Relaxed surfaces of LuSBr (Pmmn)

Miller indices refer to the conventional cell with roughly a = 3.9 Å, b = 5.3 Å, c = 8.2 Å. A slab's termination, or an adsorbate's site, needn't be the most stable one. Unless it was free, the lattice is the bulk crystal's, which may come from another functional.

A (001) slab (4 Br, 4 Lu and 4 S atoms), relaxed in r2SCAN+rVV10:
12
Lattice="3.9362 0 0 0 5.2594 0 0 0 29.4429" pbc="T T F"
Br 2.952 1.315 7.703
Lu 0.984 1.315 9.626
S 0.984 3.945 9.986
S 2.952 1.315 11.444
Lu 2.952 3.945 11.801
Br 0.984 3.945 13.718
Br 2.952 1.315 15.725
Lu 0.984 1.315 17.642
S 0.984 3.945 17.998
S 2.952 1.315 19.457
Lu 2.952 3.945 19.817
Br 0.984 3.945 21.74

A (001) slab (6 Br, 6 Lu and 6 S atoms), relaxed in r2SCAN+rVV10 with the first 6 atoms held:
18
Lattice="3.9362 0 0 0 5.2594 0 0 0 37.6201" pbc="T T F"
Br 2.952 1.315 15.797
Lu 0.984 1.315 17.718
S 0.984 3.945 18.085
S 2.952 1.315 19.535
Lu 2.952 3.945 19.902
Br 0.984 3.945 21.823
Br 2.952 1.315 7.773
Lu 0.984 1.315 9.696
S 0.984 3.945 10.058
S 2.952 1.315 11.515
Lu 2.952 3.945 11.874
Br 0.984 3.945 13.791
Br 2.952 1.315 23.829
Lu 0.984 1.315 25.747
S 0.984 3.945 26.105
S 2.952 1.315 27.562
Lu 2.952 3.945 27.924
Br 0.984 3.945 29.847
